Relaxed structures: P6/mmm CoSn(10-10) on Pnma NiSi(001)

4 cells of CoSn(10-10) on 5 of NiSi(001), with [1-210] along [100]; the film is strained by −0.3% and −2.3% in the plane and +1.2% along its normal. The learned potential PET-MAD placed the film on the substrate, for up to three pairs of terminations. DFT then relaxed up to 6 Å on each side of the interface, with the rest of the substrate held and the rest of the film rigid, and the same atoms of each slab alone.

The interface (36 Co, 50 Ni, 50 Si and 36 Sn atoms), relaxed in r2SCAN+rVV10:
172
Lattice="0 5.109 0 -16.6426 0 0 0 0 40.32" pbc="T T F"
Si -14.145 0.936 6.931
Si -10.816 0.936 6.931
Si -7.488 0.936 6.931
Si -4.159 0.936 6.931
Si -0.831 0.936 6.931
Ni -15.811 2.421 7.348
Ni -12.482 2.421 7.348
Ni -9.154 2.421 7.348
Ni -5.825 2.421 7.348
Ni -2.497 2.421 7.348
Ni -15.81 5.022 8.011
Ni -12.481 5.022 8.011
Ni -9.153 5.022 8.011
Ni -5.824 5.022 8.011
Ni -2.496 5.022 8.011
Si -14.146 3.463 8.486
Si -10.818 3.463 8.486
Si -7.489 3.463 8.486
Si -4.161 3.463 8.486
Si -0.832 3.463 8.486
Si -15.81 1.612 9.503
Si -12.482 1.612 9.503
Si -9.153 1.612 9.503
Si -5.825 1.612 9.503
Si -2.496 1.612 9.503
Ni -14.146 0.024 10.058
Ni -10.818 0.024 10.058
Ni -7.489 0.024 10.058
Ni -4.161 0.024 10.058
Ni -0.832 0.024 10.058
Ni -14.146 2.599 10.719
Ni -10.818 2.599 10.719
Ni -7.489 2.599 10.719
Ni -4.161 2.599 10.719
Ni -0.832 2.599 10.719
Si -15.81 4.193 11.315
Si -12.481 4.193 11.315
Si -9.153 4.193 11.315
Si -5.824 4.193 11.315
Si -2.496 4.193 11.315
Si -14.146 0.914 12.23
Si -10.818 0.914 12.23
Si -7.489 0.914 12.23
Si -4.161 0.914 12.23
Si -0.832 0.914 12.23
Ni -15.81 2.513 12.818
Ni -12.482 2.513 12.818
Ni -9.153 2.513 12.818
Ni -5.825 2.513 12.818
Ni -2.496 2.513 12.818
Ni -15.81 5.068 13.501
Ni -12.482 5.068 13.501
Ni -9.153 5.068 13.501
Ni -5.825 5.068 13.501
Ni -2.496 5.068 13.501
Si -14.146 3.469 14.09
Si -10.818 3.469 14.09
Si -7.489 3.469 14.09
Si -4.161 3.469 14.09
Si -0.832 3.469 14.09
Si -15.755 1.649 15.017
Si -12.425 1.621 15.009
Si -5.884 1.62 15.01
Si -2.552 1.649 15.018
Si -9.153 1.63 15.061
Ni -0.832 0.078 15.521
Ni -14.095 0.032 15.625
Ni -4.212 0.032 15.625
Ni -10.787 0.012 15.676
Ni -7.523 0.011 15.677
Ni -0.831 2.637 16.176
Ni -14.037 2.565 16.252
Ni -4.271 2.565 16.254
Ni -10.83 2.569 16.355
Ni -7.477 2.567 16.359
Si -15.806 4.213 16.766
Si -2.501 4.213 16.765
Si -9.155 4.13 16.998
Si -12.46 4.17 16.954
Si -5.848 4.171 16.953
Si -0.832 1.017 17.648
Si -14.2 0.824 17.882
Si -4.106 0.829 17.882
Si -10.824 0.966 17.969
Si -7.491 0.955 17.973
Ni -15.676 2.479 18.125
Ni -2.623 2.478 18.122
Ni -12.651 2.514 18.562
Ni -9.152 2.519 18.637
Ni -5.676 2.514 18.559
Ni -16.148 5.012 19.016
Ni -2.159 5.009 19.017
Ni -12.5 5.026 19.065
Ni -9.167 5 19.121
Ni -5.802 5.027 19.063
Si -0.83 3.123 19.182
Si -14.433 3.739 19.515
Si -3.878 3.731 19.505
Si -10.971 3.546 19.826
Si -7.342 3.561 19.825
Co -12.988 3.516 21.064
Co -9.155 3.493 21.126
Co -5.319 3.517 21.061
Sn -13.106 1.036 21.245
Sn -5.201 1.037 21.243
Sn -0.834 1.169 21.175
Co -0.831 3.813 21.179
Sn -9.155 1.019 21.337
Sn -15.313 3.644 22.422
Sn -2.995 3.645 22.417
Sn -11.173 3.58 22.737
Sn -7.135 3.58 22.735
Co -13.316 2.342 23.419
Co -4.992 2.342 23.417
Co -0.833 2.44 23.38
Co -13.308 4.851 23.43
Co -4.999 4.851 23.428
Co -0.833 4.903 23.443
Co -9.153 2.311 23.525
Co -9.154 4.85 23.508
Sn -15.414 1.083 24.143
Sn -2.894 1.083 24.142
Sn -11.249 1.034 24.246
Sn -7.058 1.034 24.245
Co -9.153 1.044 25.729
Co -13.348 1.056 25.689
Co -4.96 1.057 25.689
Co -0.833 1.108 25.697
Sn -13.35 3.61 25.725
Sn -4.958 3.61 25.724
Sn -0.833 3.648 25.698
Sn -9.153 3.602 25.775
Sn -15.395 1.066 27.215
Sn -11.234 1.066 27.215
Sn -7.073 1.066 27.215
Sn -2.913 1.066 27.215
Co -13.314 2.343 27.996
Co -9.154 2.343 27.996
Co -4.993 2.343 27.996
Co -0.832 2.343 27.996
Co -13.314 4.898 27.995
Co -9.154 4.898 27.995
Co -4.993 4.898 27.995
Co -0.832 4.898 27.995
Sn -15.396 3.621 28.807
Sn -11.235 3.621 28.807
Sn -7.074 3.621 28.807
Sn -2.914 3.621 28.807
Sn -13.309 1.068 30.221
Sn -9.149 1.068 30.221
Sn -4.988 1.068 30.221
Sn -0.827 1.068 30.221
Co -13.316 3.624 30.306
Co -9.155 3.624 30.306
Co -4.995 3.624 30.306
Co -0.834 3.624 30.306
Sn -15.397 3.62 31.908
Sn -11.237 3.62 31.908
Sn -7.076 3.62 31.908
Sn -2.916 3.62 31.908
Co -13.317 2.271 32.444
Co -9.156 2.271 32.444
Co -4.996 2.271 32.444
Co -0.835 2.271 32.444
Co -13.319 4.97 32.444
Co -9.158 4.97 32.444
Co -4.997 4.97 32.444
Co -0.837 4.97 32.444
Sn -15.398 1.066 33.432
Sn -11.238 1.066 33.432
Sn -7.077 1.066 33.432
Sn -2.916 1.066 33.432

The strained slab of P6/mmm CoSn(10-10) alone (36 Co and 36 Sn atoms), relaxed in r2SCAN+rVV10:
72
Lattice="0 5.109 0 -16.6426 0 0 0 0 25.6" pbc="T T F"
Sn -13.313 1.072 6.708
Sn -9.153 1.072 6.708
Sn -4.993 1.072 6.708
Sn -0.832 1.072 6.708
Co -13.316 3.627 6.689
Co -9.155 3.626 6.69
Co -4.995 3.627 6.69
Co -0.835 3.627 6.689
Sn -15.397 3.626 7.963
Sn -11.235 3.626 7.964
Sn -7.075 3.626 7.964
Sn -2.915 3.626 7.964
Co -13.316 2.381 8.952
Co -9.155 2.381 8.953
Co -4.995 2.381 8.953
Co -0.834 2.381 8.953
Co -13.316 4.871 8.953
Co -9.155 4.871 8.953
Co -4.995 4.871 8.953
Co -0.834 4.871 8.953
Sn -15.396 1.072 9.662
Sn -11.236 1.072 9.662
Sn -7.075 1.072 9.663
Sn -2.914 1.072 9.663
Co -13.316 1.071 11.2
Co -9.155 1.071 11.2
Co -4.994 1.071 11.2
Co -0.833 1.071 11.2
Sn -13.316 3.626 11.216
Sn -9.155 3.626 11.216
Sn -4.994 3.626 11.216
Sn -0.834 3.626 11.216
Sn -15.396 1.07 12.704
Sn -11.235 1.07 12.704
Sn -7.074 1.07 12.704
Sn -2.914 1.07 12.704
Co -13.315 2.347 13.485
Co -9.155 2.347 13.485
Co -4.994 2.347 13.485
Co -0.833 2.347 13.485
Co -13.315 4.902 13.485
Co -9.155 4.902 13.485
Co -4.994 4.902 13.485
Co -0.833 4.902 13.485
Sn -15.397 3.625 14.296
Sn -11.236 3.625 14.296
Sn -7.075 3.625 14.296
Sn -2.915 3.625 14.296
Sn -13.31 1.071 15.71
Sn -9.149 1.071 15.71
Sn -4.989 1.071 15.71
Sn -0.828 1.071 15.71
Co -13.317 3.627 15.795
Co -9.156 3.627 15.795
Co -4.996 3.627 15.795
Co -0.835 3.627 15.795
Sn -15.398 3.624 17.397
Sn -11.238 3.624 17.397
Sn -7.077 3.624 17.397
Sn -2.916 3.624 17.397
Co -13.318 2.275 17.933
Co -9.157 2.275 17.933
Co -4.997 2.275 17.933
Co -0.836 2.275 17.933
Co -13.32 4.974 17.933
Co -9.159 4.974 17.933
Co -4.998 4.974 17.933
Co -0.838 4.974 17.933
Sn -15.399 1.069 18.921
Sn -11.238 1.069 18.921
Sn -7.078 1.069 18.921
Sn -2.917 1.069 18.921

The interface (36 Co, 50 Ni, 50 Si and 36 Sn atoms), relaxed in r2SCAN+rVV10:
172
Lattice="0 5.109 0 -16.6426 0 0 0 0 40.32" pbc="T T F"
Si -14.145 0.936 7.109
Si -10.816 0.936 7.109
Si -7.488 0.936 7.109
Si -4.159 0.936 7.109
Si -0.831 0.936 7.109
Ni -15.811 2.421 7.525
Ni -12.482 2.421 7.525
Ni -9.154 2.421 7.525
Ni -5.825 2.421 7.525
Ni -2.497 2.421 7.525
Ni -15.81 5.022 8.188
Ni -12.481 5.022 8.188
Ni -9.153 5.022 8.188
Ni -5.824 5.022 8.188
Ni -2.496 5.022 8.188
Si -14.146 3.463 8.663
Si -10.818 3.463 8.663
Si -7.489 3.463 8.663
Si -4.161 3.463 8.663
Si -0.832 3.463 8.663
Si -15.81 1.612 9.68
Si -12.482 1.612 9.68
Si -9.153 1.612 9.68
Si -5.825 1.612 9.68
Si -2.496 1.612 9.68
Ni -14.146 0.024 10.235
Ni -10.818 0.024 10.235
Ni -7.489 0.024 10.235
Ni -4.161 0.024 10.235
Ni -0.832 0.024 10.235
Ni -14.146 2.599 10.896
Ni -10.818 2.599 10.896
Ni -7.489 2.599 10.896
Ni -4.161 2.599 10.896
Ni -0.832 2.599 10.896
Si -15.81 4.193 11.492
Si -12.481 4.193 11.492
Si -9.153 4.193 11.492
Si -5.824 4.193 11.492
Si -2.496 4.193 11.492
Si -14.146 0.914 12.407
Si -10.818 0.914 12.407
Si -7.489 0.914 12.407
Si -4.161 0.914 12.407
Si -0.832 0.914 12.407
Ni -15.81 2.513 12.996
Ni -12.482 2.513 12.996
Ni -9.153 2.513 12.996
Ni -5.825 2.513 12.996
Ni -2.496 2.513 12.996
Ni -15.81 5.068 13.678
Ni -12.482 5.068 13.678
Ni -9.153 5.068 13.678
Ni -5.825 5.068 13.678
Ni -2.496 5.068 13.678
Si -14.146 3.469 14.267
Si -10.818 3.469 14.267
Si -7.489 3.469 14.267
Si -4.161 3.469 14.267
Si -0.832 3.469 14.267
Si -15.824 1.62 15.195
Si -12.505 1.643 15.197
Si -9.13 1.642 15.19
Si -5.807 1.63 15.193
Si -2.496 1.624 15.223
Ni -14.162 0.022 15.808
Ni -7.466 0.038 15.799
Ni -4.144 0.016 15.812
Ni -0.843 0.012 15.813
Ni -10.834 0.066 15.766
Ni -7.458 2.595 16.428
Ni -10.808 2.658 16.397
Ni -14.174 2.564 16.456
Ni -4.181 2.565 16.473
Ni -0.81 2.566 16.47
Si -9.157 4.232 17.049
Si -15.812 4.148 17.102
Si -2.502 4.126 17.1
Si -12.497 4.165 17.054
Si -5.808 4.17 17.109
Si -10.857 1.092 17.901
Si -7.519 0.869 18.004
Si -14.105 0.843 18.061
Si -4.163 0.942 18.081
Si -0.806 0.976 18.072
Ni -8.952 2.573 18.523
Ni -12.572 2.538 18.61
Ni -2.519 2.475 18.644
Ni -15.602 2.488 18.674
Ni -6.075 2.544 18.675
Ni -9.421 0.089 19.192
Ni -15.873 4.93 19.218
Ni -2.413 4.915 19.225
Ni -12.259 5.022 19.189
Ni -5.821 5.017 19.217
Si -10.677 3.381 19.661
Si -7.723 3.921 19.932
Si -0.756 3.354 20.027
Si -4.336 3.475 20.02
Si -13.948 3.739 20.061
Sn -11.117 1.089 21.117
Sn -15.321 1.309 21.104
Sn -6.782 1.337 21.056
Sn -2.694 1.347 21.118
Co -9.098 2.618 21.267
Co -0.693 4.929 21.692
Co -13.214 5.012 21.845
Co -4.737 4.988 21.773
Co -8.851 5.077 21.76
Co -13.242 2.47 21.929
Co -4.737 2.48 22.052
Co -0.683 2.474 22.106
Sn -11.047 3.725 22.664
Sn -6.856 3.808 22.711
Sn -15.271 3.823 22.767
Sn -2.713 3.844 22.777
Sn -8.95 1.192 24.143
Co -8.967 3.709 24.102
Sn -13.137 1.228 24.223
Sn -4.808 1.228 24.242
Co -13.129 3.792 24.174
Co -4.807 3.825 24.227
Sn -0.661 1.231 24.256
Co -0.655 3.841 24.253
Sn -15.204 3.8 25.739
Sn -11.04 3.794 25.687
Sn -6.903 3.793 25.711
Sn -2.732 3.803 25.752
Co -13.131 2.522 26.497
Co -8.97 2.522 26.497
Co -4.809 2.522 26.497
Co -0.649 2.522 26.497
Co -13.131 5.077 26.497
Co -8.97 5.077 26.497
Co -4.81 5.077 26.497
Co -0.649 5.077 26.497
Sn -15.211 1.245 27.278
Sn -11.05 1.245 27.278
Sn -6.89 1.245 27.278
Sn -2.729 1.245 27.278
Co -13.131 1.248 28.774
Co -8.97 1.248 28.774
Co -4.809 1.248 28.774
Co -0.649 1.248 28.774
Sn -13.127 3.801 28.763
Sn -8.966 3.801 28.763
Sn -4.806 3.801 28.763
Sn -0.645 3.801 28.763
Sn -15.212 1.246 30.305
Sn -11.052 1.246 30.305
Sn -6.891 1.246 30.305
Sn -2.73 1.246 30.305
Co -13.133 2.549 31.028
Co -8.973 2.549 31.028
Co -4.812 2.549 31.028
Co -0.651 2.549 31.028
Co -13.132 5.053 31.028
Co -8.971 5.053 31.028
Co -4.81 5.053 31.028
Co -0.65 5.053 31.028
Sn -15.214 3.801 31.976
Sn -11.054 3.801 31.976
Sn -6.893 3.801 31.976
Sn -2.733 3.801 31.976
Sn -13.131 1.25 33.299
Sn -8.97 1.25 33.299
Sn -4.81 1.25 33.299
Sn -0.649 1.25 33.299
Co -13.136 3.804 33.271
Co -8.976 3.804 33.271
Co -4.815 3.804 33.271
Co -0.654 3.804 33.271

The strained slab of P6/mmm CoSn(10-10) alone (36 Co and 36 Sn atoms), relaxed in r2SCAN+rVV10:
72
Lattice="0 5.109 0 -16.6426 0 0 0 0 25.6" pbc="T T F"
Sn -15.194 1.2 6.74
Sn -11.034 1.2 6.74
Sn -6.873 1.2 6.74
Sn -2.713 1.2 6.74
Co -13.114 0.012 7.686
Co -8.954 0.012 7.686
Co -4.793 0.012 7.686
Co -0.632 0.012 7.686
Co -13.114 2.389 7.686
Co -8.953 2.388 7.686
Co -4.793 2.389 7.686
Co -0.632 2.388 7.686
Sn -15.194 3.755 8.191
Sn -11.034 3.755 8.191
Sn -6.873 3.755 8.19
Sn -2.712 3.755 8.19
Co -13.114 3.754 9.776
Co -8.953 3.755 9.776
Co -4.793 3.755 9.776
Co -0.632 3.755 9.776
Sn -13.114 1.2 9.916
Sn -8.953 1.2 9.916
Sn -4.793 1.2 9.916
Sn -0.632 1.2 9.916
Sn -15.194 3.754 11.291
Sn -11.034 3.754 11.291
Sn -6.873 3.754 11.291
Sn -2.712 3.754 11.291
Co -13.114 2.477 12.117
Co -8.953 2.477 12.117
Co -4.793 2.477 12.117
Co -0.632 2.477 12.117
Co -13.114 5.031 12.117
Co -8.953 5.031 12.117
Co -4.793 5.031 12.117
Co -0.632 5.031 12.117
Sn -15.194 1.2 12.898
Sn -11.034 1.2 12.898
Sn -6.873 1.2 12.898
Sn -2.712 1.2 12.898
Co -13.114 1.203 14.394
Co -8.953 1.203 14.394
Co -4.793 1.203 14.394
Co -0.632 1.203 14.394
Sn -13.11 3.756 14.383
Sn -8.95 3.756 14.383
Sn -4.789 3.756 14.383
Sn -0.628 3.756 14.383
Sn -15.196 1.201 15.925
Sn -11.035 1.201 15.925
Sn -6.874 1.201 15.925
Sn -2.714 1.201 15.925
Co -13.116 2.504 16.648
Co -8.956 2.504 16.648
Co -4.795 2.504 16.648
Co -0.635 2.504 16.648
Co -13.115 5.008 16.649
Co -8.954 5.008 16.649
Co -4.793 5.008 16.649
Co -0.633 5.008 16.649
Sn -15.198 3.755 17.596
Sn -11.037 3.755 17.596
Sn -6.876 3.755 17.596
Sn -2.716 3.755 17.596
Sn -13.114 1.205 18.919
Sn -8.954 1.205 18.919
Sn -4.793 1.205 18.919
Sn -0.632 1.205 18.919
Co -13.119 3.759 18.891
Co -8.959 3.759 18.891
Co -4.798 3.759 18.891
Co -0.637 3.759 18.891
